Al2Ga2VO8 (C2/m)

Al2Ga2VO8 was modelled from Ga4VO8 (C2/m; itself a constructed crystal) by replacing 50% of the Ga by Al in an ordered pattern.

How was it computed?
Structure relaxed by HSE06 in our DFT code. Relaxed separately: r2SCAN (our DFT code).

Computing times, on virtual CPUs of a shared AMD EPYC server
Method | k-points | One run
HSE06 (our DFT code) | 4×4×4 | 74 s on 2 CPUs
r2SCAN (our DFT code) | 10×10×10 | 2 min on 4 CPUs
r2SCAN+D3(BJ)-ATM (our DFT code) | 10×10×10 | 1.9 min on 2 CPUs
HISS (our DFT code) | 5×5×5 | 80 s on 4 CPUs
One run is the wall time to compute the 13-atom cell from scratch, at fixed geometry with those k-points, plus any analysis of its bands, orbitals and charges, which differs between methods. Semilocal runs correct the energies, forces and stresses of HSE06 (our DFT code) and HISS (our DFT code) for a coarse k-mesh, and a single run's time leaves them out.

The HSE06 k-mesh is coarse, which can put its gap about 0.1 eV off. Bulk Al2Ga2VO8 was computed with parallel spins. At its relaxed geometry under PBEsol, the lower of two antiparallel starts ends within 15 meV per magnetic atom, so the true order is left open.

What does the calculation predict?
Band gap (eV): HSE06 gives 3.20, r2SCAN gives 0.91
Formation energy (eV/atom): HSE06 gives −2.555, r2SCAN gives −2.662
Spin moment per atom (μB): HSE06 gives 0.08, r2SCAN gives 0.08
Volume per atom (Å³): HSE06 gives 10.57, r2SCAN gives 10.60

The hybrid HISS in our DFT code disagrees on the band gap, giving 4.56 eV. Local-orbital AM05 in the program SIESTA disagrees on the band gap, giving 0.00 eV. PBEsol+DMFT in the program w2dynamics has no result, as its self-consistent loop didn't settle.

What is known of its stability?
At 0 K, HSE06 finds no imaginary vibration at the zone centre. Its HSE06 energy of mixing from Ga4VO8 and Al4VO8 in the C2/m structure is +10 meV/atom.

Where are the atoms?
The crystal is monoclinic (C2/m). Its primitive cell in extended XYZ format, in Å:
13
Lattice="0 -2.9806 0 -6.0316 1.4903 -0.0068 -0.7293 1.4903 -7.6454" pbc="T T T"
O -3.174 -1.49 -2.362
O -3.587 1.49 -5.29
O -5.868 0 -6.023
O -0.893 0 -1.629
O -5.322 0 -3.489
O -1.439 0 -4.163
O -1.814 0 -6.994
O -4.947 0 -0.658
V 0 0 0
Ga -1.26 -1.49 -2.786
Ga -5.501 1.49 -4.867
Al -2.675 0 -5.475
Al -4.086 0 -2.178